Relaxed structures: Cmcm TiSi2(021) on F-43m GaP(110)

3 cells of TiSi2(021) on 4 of GaP(110), with [3-12] along [1-1-1]; the film is strained by +2.9% and +0.7% in the plane and −0.8% along its normal. The learned potential PET-MAD placed the film on the substrate, for up to three pairs of terminations. DFT then relaxed up to 6 Å on each side of the interface, with the rest of the substrate held and the rest of the film rigid, and the same atoms of each slab alone.

The strained slab of Cmcm TiSi2(021) alone (48 Si and 24 Ti atoms), relaxed in r2SCAN+rVV10:
72
Lattice="7.6854 5.4344 0 -7.6854 5.4344 0 0 0 25.6" pbc="T T F"
Si -2.56 2.374 6.979
Si 5.126 4.186 6.979
Si -2.56 5.997 6.979
Si 1.643 4.186 7.285
Si -6.042 5.997 7.285
Si 1.643 7.809 7.285
Ti -0.913 4.186 8.016
Ti 6.772 5.997 8.016
Ti -0.913 7.809 8.016
Ti -4.122 4.186 8.272
Ti 3.563 5.997 8.272
Ti -4.122 7.809 8.272
Si 0.931 2.374 8.78
Si 0.931 5.997 8.78
Si 0.931 9.62 8.78
Si -2.324 2.374 9.275
Si 5.362 4.185 9.275
Si -2.324 5.997 9.275
Si 3.117 4.186 10.059
Si -4.568 5.997 10.059
Si 3.117 7.809 10.059
Si 0.058 0.563 10.444
Si 0.058 4.186 10.444
Si 0.058 7.809 10.444
Ti -2.541 4.185 11.104
Ti 5.144 5.996 11.104
Ti -2.542 7.808 11.104
Ti 1.832 2.375 11.394
Ti -5.854 4.186 11.394
Ti 1.832 5.998 11.394
Si -0.762 2.375 11.983
Si -0.762 5.998 11.983
Si -0.762 9.621 11.983
Si 3.787 4.183 12.393
Si -3.899 5.994 12.393
Si 3.787 7.806 12.393
Si 1.536 4.189 13.217
Si -6.149 6 13.217
Si 1.536 7.812 13.217
Si -1.605 4.188 13.586
Si 6.081 6 13.586
Si -1.605 7.811 13.586
Ti -4.172 4.184 14.197
Ti 3.513 5.995 14.197
Ti -4.172 7.807 14.197
Ti 0.186 2.374 14.463
Ti 0.186 5.997 14.463
Ti 0.186 9.62 14.463
Si -2.393 2.377 15.118
Si 5.292 4.189 15.118
Si -2.393 6 15.118
Si 2.21 4.186 15.532
Si -5.476 5.998 15.532
Si 2.21 7.809 15.532
Si -0.047 0.562 16.302
Si -0.047 4.185 16.302
Si -0.047 7.808 16.302
Si -3.263 4.186 16.743
Si 4.423 5.998 16.743
Si -3.263 7.809 16.743
Ti 1.806 2.374 17.337
Ti -5.88 4.185 17.337
Ti 1.806 5.997 17.337
Ti -1.435 2.374 17.563
Ti -1.435 5.997 17.563
Ti -1.435 9.62 17.563
Si 3.697 4.187 18.209
Si -3.989 5.998 18.209
Si 3.697 7.81 18.209
Si 0.152 0.564 18.603
Si 0.152 4.187 18.603
Si 0.152 7.81 18.603
